Relaxed structures from a DFT study of the D022 Al3Ti(112) / 7.3 Cl atoms per nm² / D022 Al3Ti(112) junction

They can include metastable forms and reference structures, such as a clean host or a free molecule. Learned potentials proposed many of the starting structures, and made any amorphous part.

The stack (Al90Cl6Ti30), relaxed in r2SCAN under constraints:
126
Lattice="7.4091 0 0 -2.9722 11.0895 0 0 0 38" pbc="T T F"
Ti 3.45 0.272 6.5
Al 0.732 1.196 6.5
Al 5.424 2.12 6.5
Al 2.707 3.045 6.5
Ti -0.011 3.969 6.5
Al 4.681 4.893 6.5
Al 1.964 5.817 6.5
Al -0.754 6.741 6.5
Ti 3.938 7.665 6.5
Al 1.221 8.589 6.5
Al -1.497 9.513 6.5
Al 3.195 10.438 6.5
Al 5.18 0.403 8.786
Al 2.463 1.327 8.786
Al -0.255 2.251 8.786
Ti 4.437 3.175 8.786
Al 1.72 4.099 8.786
Al -0.998 5.023 8.786
Al 3.694 5.947 8.786
Ti 0.976 6.871 8.786
Al -1.741 7.796 8.786
Al 2.951 8.72 8.786
Al 0.233 9.644 8.786
Ti -2.484 10.568 8.786
Al 6.899 0.542 11.066
Al 4.188 1.456 11.07
Ti 1.472 2.381 11.075
Al 6.168 3.31 11.084
Al 3.449 4.231 11.07
Al 0.73 5.147 11.077
Ti 5.424 6.084 11.096
Al 2.716 7 11.075
Al -0.02 7.936 11.073
Al 4.678 8.842 11.083
Ti 1.968 9.771 11.065
Al -0.752 10.704 11.07
Al 1.212 0.694 13.327
Al 3.172 2.524 13.344
Al 1.735 8.038 13.327
Al 3.67 9.902 13.33
Al 0.947 10.859 13.315
Ti 5.903 1.595 13.397
Al 0.459 3.454 13.358
Al 5.168 4.386 13.368
Ti 2.45 5.28 13.361
Al -0.249 6.201 13.351
Al 4.415 7.159 13.402
Ti -1.001 8.993 13.421
Al 0.778 9.13 15.489
Al 0.242 1.779 15.612
Al 4.747 2.815 15.616
Al 2.14 3.568 15.624
Al 4.152 5.473 15.606
Al -1.244 7.226 15.625
Al -2.16 10.241 15.584
Al 2.67 10.946 15.555
Ti 2.974 0.761 15.703
Al 1.38 6.431 15.672
Ti -0.536 4.495 15.777
Ti 3.444 8.206 15.84
Cl -1.969 8.375 17.534
Cl 3.25 0.196 17.962
Cl -0.907 4.645 18.213
Cl 2.369 8.467 18.28
Cl 0.15 0.903 18.851
Cl 2.474 3.166 18.877
Ti 2.15 1.141 20.537
Ti -1.293 4.837 20.64
Ti 2.621 8.53 20.645
Al 4.266 2.862 20.739
Al 4.839 0.171 20.844
Al 6.828 2.093 20.78
Al 1.377 3.922 20.805
Al 3.448 5.776 20.824
Al 0.806 6.538 20.772
Al 5.357 7.559 20.762
Al -0.039 9.47 20.813
Al -2.647 10.196 20.75
Ti 6.599 0.339 22.966
Al 3.877 1.268 23.041
Al 1.198 2.158 22.97
Ti 3.149 4.043 22.98
Al 5.128 5.887 23.043
Al 2.414 6.815 23.05
Ti -0.313 7.743 22.993
Al 4.381 8.642 23.04
Al -1.051 10.518 23.031
Al 5.855 3.131 23.058
Al 0.412 4.98 23.061
Al 1.676 9.565 23.056
Al 0.923 0.49 25.295
Al 5.622 1.398 25.311
Al 2.891 2.329 25.297
Ti 0.185 3.252 25.281
Al 4.87 4.189 25.308
Al 2.159 5.099 25.312
Al -0.572 6.032 25.312
Ti 4.124 6.959 25.314
Al 1.41 7.881 25.312
Al -1.307 8.799 25.314
Al 3.376 9.723 25.306
Ti 0.659 10.652 25.312
Al 2.649 0.617 27.595
Al -0.068 1.541 27.595
Ti 4.624 2.465 27.595
Al 1.906 3.39 27.595
Al -0.811 4.314 27.595
Al 3.881 5.238 27.595
Ti 1.163 6.162 27.595
Al -1.554 7.086 27.595
Al 3.138 8.01 27.595
Al 0.42 8.934 27.595
Ti -2.297 9.858 27.595
Al 2.395 10.782 27.595
Al 4.38 0.748 29.882
Ti 1.662 1.672 29.882
Al 6.354 2.596 29.882
Al 3.636 3.52 29.882
Al 0.919 4.444 29.882
Ti 5.611 5.368 29.882
Al 2.893 6.292 29.882
Al 0.176 7.216 29.882
Al 4.868 8.141 29.882
Ti 2.15 9.065 29.882
Al -0.567 9.989 29.882
Al 4.125 10.913 29.882

The stack (Al90Cl6Ti30), relaxed in r2SCAN under constraints:
126
Lattice="7.4091 0 0 -2.9722 11.0895 0 0 0 38" pbc="T T F"
Ti 3.45 0.272 6.5
Al 0.732 1.196 6.5
Al 5.424 2.12 6.5
Al 2.707 3.045 6.5
Ti -0.011 3.969 6.5
Al 4.681 4.893 6.5
Al 1.964 5.817 6.5
Al -0.754 6.741 6.5
Ti 3.938 7.665 6.5
Al 1.221 8.589 6.5
Al -1.497 9.513 6.5
Al 3.195 10.438 6.5
Al 5.18 0.403 8.786
Al 2.463 1.327 8.786
Al -0.255 2.251 8.786
Ti 4.437 3.175 8.786
Al 1.72 4.099 8.786
Al -0.998 5.023 8.786
Al 3.694 5.947 8.786
Ti 0.976 6.871 8.786
Al -1.741 7.796 8.786
Al 2.951 8.72 8.786
Al 0.233 9.644 8.786
Ti -2.484 10.568 8.786
Al 6.91 0.535 11.079
Al 4.191 1.451 11.08
Ti 1.479 2.376 11.075
Al 6.175 3.305 11.075
Al 3.445 4.234 11.075
Al 0.728 5.147 11.074
Ti 5.424 6.078 11.071
Al 2.707 7.006 11.072
Al -0.02 7.939 11.074
Al 4.677 8.85 11.077
Ti 1.966 9.776 11.075
Al -0.747 10.704 11.083
Al 3.191 2.515 13.349
Al 5.186 4.373 13.338
Al -0.282 6.214 13.33
Al 4.42 7.154 13.336
Al 1.716 8.082 13.328
Al 1.227 0.689 13.369
Ti 5.918 1.588 13.399
Al 0.472 3.449 13.351
Ti 2.453 5.284 13.394
Ti -0.999 9.005 13.424
Al 3.671 9.911 13.358
Al 0.956 10.857 13.361
Al 0.237 1.789 15.629
Al 4.793 2.778 15.621
Al 2.163 3.544 15.595
Al 4.201 5.464 15.559
Al 1.326 6.51 15.553
Al -1.309 7.311 15.566
Al 0.76 9.148 15.607
Al -2.174 10.212 15.642
Al 2.65 10.95 15.634
Ti -0.526 4.555 15.72
Ti 3.454 8.133 15.721
Ti 2.955 0.79 15.771
Ti 5.146 6.417 17.931
Cl -0.39 4.857 18.089
Cl 2.927 0.558 18.201
Cl 3.287 7.96 18.2
Cl -0.658 8.276 18.197
Cl 3.47 4.6 18.352
Cl 6.232 1.869 18.887
Ti 2.786 0.271 20.658
Al 0.082 1.143 20.724
Al 3.872 4.89 20.663
Ti 3.243 7.633 20.682
Al 0.509 8.582 20.705
Al 4.746 2.209 20.774
Al -1.568 6.742 20.765
Al -2.31 9.617 20.761
Al 2.099 2.881 20.907
Al 1.029 5.958 20.851
Al 2.466 10.339 20.861
Al 0.218 2.898 22.922
Al 1.044 0.077 23.046
Ti 5.737 0.977 22.995
Al 4.939 3.759 22.986
Ti 2.242 4.7 22.963
Al -0.458 5.639 23.045
Al 4.207 6.558 23.007
Al 1.517 7.524 23.029
Ti -1.202 8.391 22.971
Al 3.026 1.885 23.089
Al 3.498 9.315 23.057
Al 0.758 10.257 23.052
Al 3.999 0.841 25.321
Ti 1.266 1.778 25.289
Al 5.977 2.705 25.281
Al 3.241 3.626 25.295
Al 0.53 4.536 25.295
Ti 5.228 5.463 25.257
Al 2.503 6.401 25.295
Al -0.216 7.322 25.305
Al 4.479 8.236 25.306
Ti 1.772 9.161 25.318
Al -0.948 10.087 25.307
Al 3.74 11.021 25.308
Al 2.264 0.718 27.59
Al 6.956 1.642 27.59
Ti 4.239 2.567 27.59
Al 1.521 3.491 27.59
Al 6.213 4.415 27.59
Al 3.496 5.339 27.59
Ti 0.778 6.263 27.59
Al 5.47 7.187 27.59
Al 2.752 8.111 27.59
Al 0.035 9.035 27.59
Ti 4.727 9.96 27.59
Al 2.009 10.884 27.59
Al 0.534 0.588 29.876
Al 5.226 1.512 29.876
Al 2.508 2.436 29.876
Ti -0.209 3.36 29.876
Al 4.483 4.284 29.876
Al 1.765 5.208 29.876
Al -0.952 6.133 29.876
Ti 3.74 7.057 29.876
Al 1.022 7.981 29.876
Al -1.695 8.905 29.876
Al 2.997 9.829 29.876
Ti 0.279 10.753 29.876

The stack (Al96Cl6Ti32), relaxed in r2SCAN under constraints:
134
Lattice="7.4091 0 0 -2.9722 11.0895 0 0 0 38" pbc="T T F"
Ti 3.45 0.272 6.5
Al 0.732 1.196 6.5
Al 5.424 2.12 6.5
Al 2.707 3.045 6.5
Ti -0.011 3.969 6.5
Al 4.681 4.893 6.5
Al 1.964 5.817 6.5
Al -0.754 6.741 6.5
Ti 3.938 7.665 6.5
Al 1.221 8.589 6.5
Al -1.497 9.513 6.5
Al 3.195 10.438 6.5
Al 5.18 0.403 8.786
Al 2.463 1.327 8.786
Al -0.255 2.251 8.786
Ti 4.437 3.175 8.786
Al 1.72 4.099 8.786
Al -0.998 5.023 8.786
Al 3.694 5.947 8.786
Ti 0.976 6.871 8.786
Al -1.741 7.796 8.786
Al 2.951 8.72 8.786
Al 0.233 9.644 8.786
Ti -2.484 10.568 8.786
Al 6.911 0.527 11.053
Al 4.194 1.453 11.059
Ti 1.475 2.381 11.072
Al 6.162 3.321 11.076
Al 3.448 4.238 11.073
Al 0.726 5.151 11.063
Ti 5.418 6.084 11.103
Al 2.703 7.008 11.094
Al -0.02 7.932 11.098
Al 4.677 8.841 11.091
Ti 1.968 9.765 11.075
Al -0.747 10.691 11.065
Al 1.231 0.669 13.315
Ti 5.932 1.592 13.31
Al 3.209 2.524 13.315
Al 0.474 3.458 13.331
Al -0.244 6.194 13.337
Al 0.964 10.865 13.311
Al 5.161 4.394 13.406
Ti 2.457 5.285 13.367
Al 4.409 7.154 13.408
Al 1.717 8.065 13.426
Al 3.689 9.917 13.359
Ti -1.004 8.98 13.46
Al 0.252 1.747 15.552
Al 4.938 2.643 15.581
Al 2.219 3.571 15.563
Al -1.308 7.178 15.633
Al 0.742 9.253 15.642
Al 2.684 11.051 15.555
Ti 3.008 0.836 15.675
Ti -0.505 4.462 15.665
Al 1.365 6.355 15.654
Ti 3.42 8.197 15.73
Al -2.092 10.2 15.683
Al 4.124 5.388 15.78
Cl -2.257 8.592 17.546
Cl 1.684 8.409 17.626
Al 6.513 2.563 17.837
Ti 3.735 3.15 17.927
Al 1.149 4.527 17.868
Cl 2.874 0.92 18.054
Al 5.752 5.199 18.082
Al 0.768 2.777 19.917
Cl 3.645 7.055 19.945
Al 5.372 3.451 20.131
Ti 2.785 4.826 20.072
Al 0.008 5.413 20.162
Cl 1.868 10.67 20.379
Cl -1.6 10.467 20.452
Al 2.396 2.588 22.219
Al 5.155 1.621 22.344
Ti -0.384 3.513 22.334
Ti 3.512 7.14 22.324
Al -1.771 8.867 22.314
Ti 0.126 10.868 22.272
Al 0.419 0.799 22.369
Al 4.301 4.406 22.436
Al 1.582 5.334 22.418
Al -1.141 6.229 22.447
Al 0.863 8.015 22.445
Al 2.807 9.811 22.359
Ti 4.551 10.086 24.539
Al 2.111 0.822 24.593
Ti 4.062 2.69 24.631
Al 1.358 3.582 24.594
Al -0.143 9.148 24.641
Al 1.83 11.001 24.573
Al 6.763 1.782 24.664
Al 6.045 4.518 24.668
Al 3.31 5.452 24.684
Ti 0.587 6.383 24.69
Al 5.288 7.307 24.684
Al 2.583 8.2 24.689
Al 6.537 0.044 26.902
Al 3.814 0.968 26.906
Ti 1.1 1.892 26.897
Al 5.791 2.826 26.936
Al 3.07 3.739 26.927
Al 0.356 4.655 26.923
Ti 5.043 5.595 26.927
Al 2.324 6.523 26.941
Al -0.394 7.449 26.946
Al 4.293 8.375 26.934
Ti 1.577 9.301 26.925
Al -1.131 10.225 26.909
Al 0.847 0.181 29.213
Ti 5.539 1.106 29.213
Al 2.821 2.03 29.213
Al 0.104 2.954 29.213
Al 4.796 3.878 29.213
Ti 2.078 4.802 29.213
Al -0.639 5.726 29.213
Al 4.053 6.65 29.213
Al 1.335 7.574 29.213
Ti -1.382 8.499 29.213
Al 3.31 9.423 29.213
Al 0.592 10.347 29.213
Ti 2.577 0.312 31.5
Al -0.14 1.236 31.5
Al 4.552 2.16 31.5
Al 1.834 3.084 31.5
Ti -0.883 4.008 31.5
Al 3.809 4.932 31.5
Al 1.091 5.857 31.5
Al -1.626 6.781 31.5
Ti 3.066 7.705 31.5
Al 0.348 8.629 31.5
Al -2.369 9.553 31.5
Al 2.323 10.477 31.5

The stack (Al90Cl6Ti30), relaxed in r2SCAN under constraints:
126
Lattice="7.4091 0 0 -2.9722 11.0895 0 0 0 38" pbc="T T F"
Ti 3.45 0.272 6.5
Al 0.732 1.196 6.5
Al 5.424 2.12 6.5
Al 2.707 3.045 6.5
Ti -0.011 3.969 6.5
Al 4.681 4.893 6.5
Al 1.964 5.817 6.5
Al -0.754 6.741 6.5
Ti 3.938 7.665 6.5
Al 1.221 8.589 6.5
Al -1.497 9.513 6.5
Al 3.195 10.438 6.5
Al 5.18 0.403 8.786
Al 2.463 1.327 8.786
Al -0.255 2.251 8.786
Ti 4.437 3.175 8.786
Al 1.72 4.099 8.786
Al -0.998 5.023 8.786
Al 3.694 5.947 8.786
Ti 0.976 6.871 8.786
Al -1.741 7.796 8.786
Al 2.951 8.72 8.786
Al 0.233 9.644 8.786
Ti -2.484 10.568 8.786
Al 6.9 0.544 11.084
Al 4.188 1.456 11.076
Ti 1.473 2.379 11.07
Al 6.17 3.309 11.076
Al 3.439 4.236 11.073
Al 0.729 5.148 11.074
Ti 5.425 6.073 11.07
Al 2.709 7.004 11.078
Al -0.017 7.93 11.068
Al 4.677 8.843 11.079
Ti 1.965 9.775 11.078
Al -0.753 10.7 11.076
Al 1.232 0.679 13.343
Al 3.186 2.516 13.337
Al 0.471 3.452 13.35
Al 5.167 4.38 13.331
Al -0.284 6.215 13.332
Al 4.408 7.148 13.339
Al 1.706 8.078 13.341
Al 3.691 9.906 13.346
Al 0.96 10.844 13.347
Ti 5.91 1.601 13.447
Ti 2.443 5.296 13.416
Ti -1.017 8.978 13.39
Al 0.296 1.74 15.597
Al 4.774 2.837 15.628
Al 2.189 3.54 15.597
Al 4.202 5.452 15.587
Al 1.282 6.536 15.6
Al -1.303 7.246 15.587
Al 0.71 9.167 15.59
Al 2.676 10.944 15.625
Ti 2.999 0.797 15.659
Al -2.097 10.19 15.662
Ti -0.501 4.485 15.761
Ti 3.443 8.186 15.772
Cl 4.483 0.993 17.618
Cl -0.477 4.369 18.026
Cl 3.444 8.209 18.041
Cl 3.231 4.366 18.814
Cl -0.261 8.208 18.798
Cl 0.777 0.996 19.223
Ti 3.2 4.482 21.079
Ti -0.264 8.182 21.067
Ti 6.7 0.793 21.181
Al 3.997 1.736 21.242
Al 1.067 2.832 21.208
Al 5.891 3.536 21.242
Al 4.983 6.533 21.24
Al 4.41 9.164 21.248
Al 1.604 10.186 21.177
Al -1.032 10.94 21.215
Al 0.495 5.447 21.252
Al 2.398 7.243 21.252
Ti 2.202 1.598 23.393
Ti -1.265 5.293 23.422
Ti 2.684 8.975 23.45
Al 4.933 0.676 23.497
Al -0.522 2.512 23.501
Al 4.173 3.448 23.49
Al 1.459 4.376 23.508
Al 3.417 6.211 23.507
Al 0.7 7.145 23.5
Al -2.002 8.075 23.498
Al -0.016 9.902 23.494
Al -2.748 10.841 23.493
Al 3.192 0.541 25.756
Al 0.479 1.453 25.764
Ti 5.174 2.376 25.77
Al 2.462 3.306 25.763
Al -0.27 4.232 25.766
Al 4.43 5.144 25.765
Ti 1.717 6.07 25.77
Al -1 7 25.762
Al 3.684 7.926 25.771
Al 0.969 8.84 25.761
Ti -1.743 9.772 25.762
Al 2.948 10.697 25.763
Al 1.471 0.399 28.053
Al 6.163 1.323 28.053
Al 3.446 2.247 28.053
Ti 0.728 3.171 28.053
Al 5.42 4.096 28.053
Al 2.703 5.02 28.053
Al -0.015 5.944 28.053
Ti 4.677 6.868 28.053
Al 1.96 7.792 28.053
Al -0.758 8.716 28.053
Al 3.934 9.64 28.053
Ti 1.217 10.564 28.053
Ti 7.15 0.269 30.34
Al 4.433 1.193 30.34
Al 1.716 2.117 30.34
Al 6.407 3.041 30.34
Ti 3.69 3.965 30.34
Al 0.973 4.889 30.34
Al 5.664 5.813 30.34
Al 2.947 6.737 30.34
Ti 0.23 7.662 30.34
Al 4.921 8.586 30.34
Al 2.204 9.51 30.34
Al -0.514 10.434 30.34

The stack (Al90Cl6Ti30), relaxed in r2SCAN under constraints:
126
Lattice="7.4091 0 0 -2.9722 11.0895 0 0 0 38" pbc="T T F"
Ti 3.45 0.272 6.5
Al 0.732 1.196 6.5
Al 5.424 2.12 6.5
Al 2.707 3.045 6.5
Ti -0.011 3.969 6.5
Al 4.681 4.893 6.5
Al 1.964 5.817 6.5
Al -0.754 6.741 6.5
Ti 3.938 7.665 6.5
Al 1.221 8.589 6.5
Al -1.497 9.513 6.5
Al 3.195 10.438 6.5
Al 5.18 0.403 8.786
Al 2.463 1.327 8.786
Al -0.255 2.251 8.786
Ti 4.437 3.175 8.786
Al 1.72 4.099 8.786
Al -0.998 5.023 8.786
Al 3.694 5.947 8.786
Ti 0.976 6.871 8.786
Al -1.741 7.796 8.786
Al 2.951 8.72 8.786
Al 0.233 9.644 8.786
Ti -2.484 10.568 8.786
Al 6.909 0.535 11.089
Al 4.191 1.455 11.078
Ti 1.477 2.391 11.08
Al 6.18 3.302 11.071
Al 3.443 4.234 11.066
Al 0.727 5.155 11.079
Ti 5.423 6.073 11.065
Al 2.7 7.009 11.071
Al -0.013 7.92 11.09
Al 4.675 8.854 11.071
Ti 1.961 9.768 11.085
Al -0.748 10.702 11.075
Al 3.171 2.511 13.349
Al 5.173 4.358 13.299
Al 4.369 7.165 13.29
Al 0.959 10.866 13.336
Al 1.224 0.648 13.357
Ti 5.937 1.597 13.427
Al 0.464 3.501 13.371
Ti 2.465 5.281 13.394
Al -0.285 6.212 13.359
Al 1.701 8.037 13.406
Ti -1.005 8.986 13.395
Al 3.678 9.91 13.381
Al 4.215 5.442 15.501
Al -1.387 7.357 15.532
Al 0.296 1.781 15.564
Al 4.792 2.792 15.56
Al 0.701 9.256 15.552
Ti 2.931 0.773 15.679
Al 2.213 3.594 15.696
Ti -0.522 4.554 15.729
Ti 3.416 8.126 15.675
Al -2.091 10.076 15.723
Al 2.698 10.965 15.728
Cl 0.291 6.634 16.911
Cl 6.221 0.616 18.043
Cl 3.216 7.986 18.005
Al -0.619 10.028 18.046
Cl 2.998 1.193 18.062
Cl -0.839 3.985 18.093
Cl 2.586 4.386 18.058
Ti 2.841 0.658 20.42
Al 2.042 3.521 20.367
Ti -0.665 4.364 20.412
Ti 3.354 8.057 20.4
Al 0.632 9.074 20.417
Al -2.154 9.976 20.362
Al 2.605 10.852 20.377
Al 0.21 1.644 20.546
Al 4.112 5.369 20.543
Al 1.151 6.411 20.464
Al -1.416 7.19 20.456
Al 4.615 2.724 20.568
Ti 5.812 1.492 22.645
Al 1.131 0.537 22.745
Al 3.041 2.41 22.737
Ti 2.331 5.201 22.654
Al -0.403 6.124 22.739
Al 1.609 7.976 22.725
Ti -1.105 8.893 22.691
Al 3.586 9.807 22.706
Al 0.877 10.728 22.724
Al 0.348 3.366 22.759
Al 5.05 4.272 22.785
Al 4.312 7.058 22.761
Al 6.796 0.439 24.998
Al 4.079 1.356 24.999
Ti 1.369 2.283 25.017
Al 6.062 3.207 25.018
Al 3.325 4.143 25.013
Al 0.618 5.058 25.008
Ti 5.315 5.977 25.023
Al 2.596 6.909 25.007
Al -0.126 7.833 25.011
Al 4.564 8.753 25.007
Ti 1.854 9.673 25.006
Al -0.853 10.601 25.013
Al 5.068 0.304 27.3
Al 2.351 1.228 27.3
Al -0.366 2.153 27.3
Ti 4.325 3.077 27.3
Al 1.608 4.001 27.3
Al -1.109 4.925 27.3
Al 3.582 5.849 27.3
Ti 0.865 6.773 27.3
Al -1.852 7.697 27.3
Al 2.839 8.621 27.3
Al 0.122 9.546 27.3
Ti -2.595 10.47 27.3
Ti 3.338 0.174 29.587
Al 0.621 1.098 29.587
Al 5.313 2.022 29.587
Al 2.595 2.946 29.587
Ti -0.122 3.87 29.587
Al 4.57 4.795 29.587
Al 1.852 5.719 29.587
Al -0.865 6.643 29.587
Ti 3.827 7.567 29.587
Al 1.109 8.491 29.587
Al -1.608 9.415 29.587
Al 3.083 10.339 29.587

The stack (Al93Cl6Ti31), relaxed in r2SCAN under constraints:
130
Lattice="7.4091 0 0 -2.9722 11.0895 0 0 0 38" pbc="T T F"
Ti 3.45 0.272 6.5
Al 0.732 1.196 6.5
Al 5.424 2.12 6.5
Al 2.707 3.045 6.5
Ti -0.011 3.969 6.5
Al 4.681 4.893 6.5
Al 1.964 5.817 6.5
Al -0.754 6.741 6.5
Ti 3.938 7.665 6.5
Al 1.221 8.589 6.5
Al -1.497 9.513 6.5
Al 3.195 10.438 6.5
Al 5.18 0.403 8.786
Al 2.463 1.327 8.786
Al -0.255 2.251 8.786
Ti 4.437 3.175 8.786
Al 1.72 4.099 8.786
Al -0.998 5.023 8.786
Al 3.694 5.947 8.786
Ti 0.976 6.871 8.786
Al -1.741 7.796 8.786
Al 2.951 8.72 8.786
Al 0.233 9.644 8.786
Ti -2.484 10.568 8.786
Al 6.901 0.543 11.066
Al 4.185 1.459 11.086
Ti 1.48 2.384 11.08
Al 6.171 3.312 11.075
Al 3.442 4.241 11.089
Al 0.729 5.154 11.078
Ti 5.423 6.076 11.065
Al 2.704 7.008 11.081
Al -0.017 7.926 11.081
Al 4.679 8.843 11.062
Ti 1.96 9.771 11.075
Al -0.754 10.7 11.069
Al 1.242 0.681 13.325
Al 0.476 3.451 13.344
Al 5.183 4.373 13.347
Al 4.405 7.161 13.337
Al 3.671 9.903 13.305
Al 0.95 10.848 13.334
Ti 5.916 1.607 13.404
Al 3.204 2.526 13.398
Ti 2.456 5.291 13.437
Al -0.264 6.214 13.354
Al 1.704 8.072 13.382
Ti -1.006 8.975 13.399
Al -2.141 10.198 15.507
Al 2.632 10.992 15.515
Al 0.23 1.743 15.598
Al 4.215 5.46 15.606
Al -1.305 7.252 15.605
Ti 2.988 0.769 15.712
Al 4.82 2.74 15.686
Al 2.106 3.542 15.707
Ti -0.484 4.459 15.677
Al 1.358 6.412 15.692
Ti 3.395 8.254 15.676
Al 0.742 9.166 15.659
Cl 2.441 0.177 18.106
Cl 6.723 0.927 18.105
Al 3.247 2.591 18.106
Cl -0.802 4.253 18.107
Al 1.443 4.926 18.106
Cl 3.849 5.357 18.106
Cl -1.077 7.639 18.106
Al 1.222 7.758 18.106
Cl 3.609 8.664 18.106
Ti 1.778 10.513 18.106
Ti 2.989 0.771 20.501
Al 4.821 2.742 20.527
Al 2.108 3.543 20.506
Ti -0.483 4.461 20.536
Al 1.359 6.414 20.521
Ti 3.396 8.255 20.537
Al 0.232 1.744 20.616
Al 4.217 5.462 20.607
Al -1.304 7.254 20.607
Al 0.744 9.168 20.553
Al -2.14 10.2 20.705
Al 2.634 10.994 20.697
Ti 5.917 1.608 22.809
Al 3.205 2.528 22.815
Ti 2.457 5.293 22.777
Al 1.706 8.074 22.831
Ti -1.004 8.976 22.814
Al 1.244 0.683 22.888
Al 0.478 3.453 22.869
Al 5.184 4.374 22.866
Al -0.263 6.215 22.859
Al 4.406 7.162 22.876
Al 3.672 9.905 22.908
Al 0.952 10.85 22.878
Al 6.902 0.545 25.147
Al 4.186 1.461 25.127
Ti 1.481 2.386 25.133
Al 6.172 3.314 25.139
Al 3.444 4.243 25.124
Al 0.731 5.156 25.135
Ti 5.424 6.078 25.148
Al 2.706 7.01 25.132
Al -0.015 7.928 25.132
Ti 1.961 9.773 25.138
Al -0.752 10.702 25.145
Al 4.681 8.845 25.151
Al 5.182 0.405 27.427
Al 2.464 1.329 27.427
Al -0.253 2.253 27.427
Ti 4.439 3.177 27.427
Al 1.721 4.101 27.427
Al -0.996 5.025 27.427
Al 3.696 5.949 27.427
Ti 0.978 6.874 27.427
Al -1.739 7.798 27.427
Al 2.952 8.722 27.427
Al 0.235 9.646 27.427
Ti -2.482 10.57 27.427
Ti 3.451 0.274 29.714
Al 0.734 1.198 29.714
Al 5.426 2.123 29.714
Al 2.708 3.047 29.714
Ti -0.009 3.971 29.714
Al 4.683 4.895 29.714
Al 1.965 5.819 29.714
Al -0.752 6.743 29.714
Ti 3.94 7.667 29.714
Al 1.222 8.591 29.714
Al -1.495 9.516 29.714
Al 3.197 10.44 29.714

The stack (Al87Cl6Ti29), relaxed in r2SCAN under constraints:
122
Lattice="7.4091 0 0 -2.9722 11.0895 0 0 0 38" pbc="T T F"
Ti 3.45 0.272 6.5
Al 0.732 1.196 6.5
Al 5.424 2.12 6.5
Al 2.707 3.045 6.5
Ti -0.011 3.969 6.5
Al 4.681 4.893 6.5
Al 1.964 5.817 6.5
Al -0.754 6.741 6.5
Ti 3.938 7.665 6.5
Al 1.221 8.589 6.5
Al -1.497 9.513 6.5
Al 3.195 10.438 6.5
Al 5.18 0.403 8.786
Al 2.463 1.327 8.786
Al -0.255 2.251 8.786
Ti 4.437 3.175 8.786
Al 1.72 4.099 8.786
Al -0.998 5.023 8.786
Al 3.694 5.947 8.786
Ti 0.976 6.871 8.786
Al -1.741 7.796 8.786
Al 2.951 8.72 8.786
Al 0.233 9.644 8.786
Ti -2.484 10.568 8.786
Al 6.913 0.533 11.082
Al 4.193 1.453 11.072
Ti 1.479 2.381 11.07
Al 6.178 3.307 11.073
Al 3.445 4.236 11.086
Al 0.732 5.149 11.075
Ti 5.425 6.077 11.073
Al 2.706 7.006 11.079
Al -0.019 7.933 11.065
Al 4.673 8.847 11.082
Ti 1.965 9.773 11.077
Al -0.747 10.701 11.075
Al 0.493 3.443 13.347
Al 5.188 4.352 13.341
Al -0.294 6.217 13.324
Al 4.407 7.154 13.34
Al 1.704 8.103 13.343
Al 0.978 10.838 13.347
Al 1.245 0.666 13.361
Ti 5.934 1.596 13.397
Al 3.212 2.497 13.352
Ti 2.447 5.303 13.441
Ti -1.016 8.99 13.378
Al 3.684 9.917 13.381
Al 1.233 6.59 15.549
Ti 2.965 0.8 15.642
Al 0.289 1.743 15.603
Al 2.227 3.518 15.585
Al 4.252 5.412 15.565
Al -1.331 7.275 15.585
Al 0.687 9.221 15.632
Al 2.641 10.966 15.641
Al 4.85 2.741 15.696
Ti -0.47 4.492 15.695
Ti 3.431 8.155 15.718
Al -2.107 10.157 15.724
Cl -0.224 4.464 18.046
Cl 3.301 7.671 18.044
Cl 2.892 1.145 18.839
Cl -0.539 7.899 18.852
Cl 6.253 1.568 18.975
Cl 4.473 9.792 20.184
Ti -0.575 3.619 20.361
Ti 3.52 7.554 20.449
Al 4.609 1.563 20.458
Al 2.074 2.701 20.519
Al 4.187 4.617 20.482
Al 1.629 5.373 20.461
Al -1.243 6.341 20.547
Al 0.924 8.132 20.609
Ti 4.398 10.132 22.547
Al 1.986 0.879 22.609
Al 6.71 1.814 22.619
Ti 3.908 2.808 22.643
Al 5.915 4.585 22.75
Ti 0.431 6.482 22.707
Al -0.278 9.251 22.739
Al 1.732 11.056 22.672
Al 1.174 3.727 22.766
Al 3.177 5.564 22.753
Al 5.158 7.396 22.764
Al 2.46 8.317 22.799
Al 6.399 0.168 24.946
Al 3.675 1.071 24.94
Ti 0.974 2.006 24.963
Al 5.669 2.901 24.962
Al 2.949 3.832 25.001
Al 0.204 4.783 25.015
Ti 4.902 5.702 24.994
Al 2.182 6.627 25.018
Al -0.535 7.56 25.004
Al 4.161 8.475 25.022
Ti 1.437 9.409 24.988
Al -1.271 10.332 24.995
Al 0.713 0.29 27.278
Ti 5.405 1.214 27.278
Al 2.688 2.138 27.278
Al -0.03 3.063 27.278
Al 4.662 3.987 27.278
Ti 1.945 4.911 27.278
Al -0.773 5.835 27.278
Al 3.919 6.759 27.278
Al 1.201 7.683 27.278
Ti -1.516 8.607 27.278
Al 3.176 9.531 27.278
Al 0.458 10.456 27.278
Ti 2.443 0.421 29.565
Al -0.274 1.345 29.565
Al 4.418 2.269 29.565
Al 1.7 3.193 29.565
Ti -1.017 4.117 29.565
Al 3.675 5.041 29.565
Al 0.957 5.965 29.565
Al -1.76 6.889 29.565
Ti 2.932 7.814 29.565
Al 0.214 8.738 29.565
Al -2.503 9.662 29.565
Al 2.189 10.586 29.565
